Relaxed structures: P63/mmc Tc(10-11) on Pnma HfSi(210)

4 cells of Tc(10-11) on 1 of HfSi(210), with [1-210] along [001]; the film is strained by +2.3% and −4.5% in the plane and +1.8% along its normal. The learned potential PET-MAD placed the film on the substrate, for up to three pairs of terminations. DFT then relaxed up to 6 Å on each side of the interface, with the rest of the substrate held and the rest of the film rigid, and the same atoms of each slab alone.

The interface (Hf20Si20Tc48), relaxed in r2SCAN+rVV10:
88
Lattice="5.2181 0 0 0 10.1757 0 0 0 38.4" pbc="T T F"
Si 0.746 1.975 7.351
Si 1.861 7.062 7.351
Hf 1.977 4.423 7.768
Hf 0.631 9.511 7.765
Si 4.539 3.779 8.095
Si 3.287 8.866 8.093
Hf 3.273 1.397 8.231
Hf 4.551 6.487 8.232
Si 0.672 4.719 10.029
Si 1.933 9.806 10.028
Hf 0.642 2.029 10.153
Hf 1.966 7.115 10.154
Hf 3.24 4.082 10.671
Hf 4.585 9.172 10.668
Si 3.332 1.397 10.87
Si 4.494 6.486 10.871
Si 1.883 2.333 12.542
Si 0.726 7.421 12.542
Hf 0.654 4.73 12.703
Hf 1.955 9.818 12.703
Hf 4.564 1.721 13.213
Hf 3.263 6.809 13.213
Si 3.335 4.119 13.374
Si 4.492 9.207 13.374
Si 1.871 5.079 15.106
Si 0.739 10.167 15.106
Hf 1.98 2.4 15.211
Hf 0.63 7.488 15.211
Hf 4.54 4.495 15.807
Hf 3.287 9.583 15.807
Si 4.537 1.789 15.867
Si 3.291 6.877 15.867
Si 0.693 2.817 17.537
Si 1.917 7.905 17.538
Hf 0.666 0.118 17.911
Hf 1.944 5.206 17.911
Hf 3.232 2.075 18.124
Hf 4.596 7.163 18.123
Si 4.488 4.548 18.68
Si 3.34 9.636 18.681
Tc 0.685 2.893 19.955
Tc 1.924 7.983 19.956
Tc 3.159 3.271 20.418
Tc 4.668 8.356 20.419
Tc 1.943 0.604 20.514
Tc 4.503 0.828 20.544
Tc 0.669 5.688 20.514
Tc 3.326 5.917 20.544
Tc 4.586 4.21 22.368
Tc 1.915 4.294 22.365
Tc 3.243 9.298 22.367
Tc 0.695 9.383 22.363
Tc 3.248 1.842 22.615
Tc 0.667 1.883 22.589
Tc 4.581 6.93 22.616
Tc 1.943 6.971 22.587
Tc 1.963 0.363 24.465
Tc 4.572 0.357 24.452
Tc 3.257 5.444 24.452
Tc 0.648 5.45 24.465
Tc 1.95 3.096 24.708
Tc 4.563 3.073 24.707
Tc 0.662 8.184 24.707
Tc 3.267 8.16 24.706
Tc 0.652 1.54 26.536
Tc 3.261 1.54 26.536
Tc 1.957 6.628 26.536
Tc 4.566 6.628 26.536
Tc 0.654 4.239 26.859
Tc 3.263 4.239 26.859
Tc 1.958 9.327 26.859
Tc 4.568 9.327 26.859
Tc 1.959 2.69 28.725
Tc 4.568 2.69 28.725
Tc 0.654 7.778 28.725
Tc 3.264 7.778 28.725
Tc 0.654 0.357 28.941
Tc 3.264 0.357 28.941
Tc 1.959 5.445 28.941
Tc 4.568 5.445 28.941
Tc 0.659 3.918 30.751
Tc 3.268 3.918 30.751
Tc 1.964 9.006 30.751
Tc 4.572 9.006 30.751
Tc 1.953 1.528 31.037
Tc 4.562 1.528 31.037
Tc 0.648 6.616 31.037
Tc 3.257 6.616 31.037

The strained slab of P63/mmc Tc(10-11) alone (Tc48), relaxed in r2SCAN+rVV10:
48
Lattice="5.2181 0 0 0 10.1757 0 0 0 24" pbc="T T F"
Tc 2.563 8.174 6.472
Tc 0.42 3.102 6.583
Tc 3.033 2.912 6.764
Tc 0.783 5.616 6.824
Tc 5.058 8.024 6.772
Tc 1.82 0.327 6.914
Tc 4.443 0.851 6.906
Tc 3.322 5.737 6.949
Tc 4.496 4.096 8.711
Tc 1.905 4.324 8.721
Tc 3.324 9.239 8.716
Tc 0.62 9.377 8.794
Tc 0.643 1.909 8.868
Tc 1.97 7.041 8.854
Tc 3.213 1.798 8.998
Tc 4.596 6.84 8.991
Tc 1.974 0.251 10.838
Tc 4.594 0.297 10.847
Tc 0.629 5.343 10.823
Tc 3.217 5.396 10.798
Tc 3.274 8.111 11.05
Tc 1.956 3.005 11.098
Tc 4.565 3.005 11.079
Tc 0.671 8.056 11.107
Tc 0.655 1.484 12.9
Tc 3.264 1.484 12.9
Tc 1.959 6.572 12.9
Tc 4.569 6.572 12.9
Tc 0.657 4.184 13.222
Tc 3.266 4.184 13.222
Tc 1.961 9.271 13.222
Tc 4.57 9.271 13.222
Tc 1.962 2.634 15.088
Tc 4.571 2.634 15.088
Tc 0.657 7.722 15.088
Tc 3.266 7.722 15.088
Tc 0.657 0.302 15.304
Tc 3.266 0.302 15.304
Tc 1.962 5.389 15.304
Tc 4.571 5.389 15.304
Tc 0.662 3.863 17.114
Tc 3.271 3.863 17.114
Tc 1.966 8.95 17.114
Tc 4.575 8.95 17.114
Tc 1.955 1.472 17.4
Tc 4.564 1.472 17.4
Tc 0.651 6.56 17.4
Tc 3.26 6.56 17.4
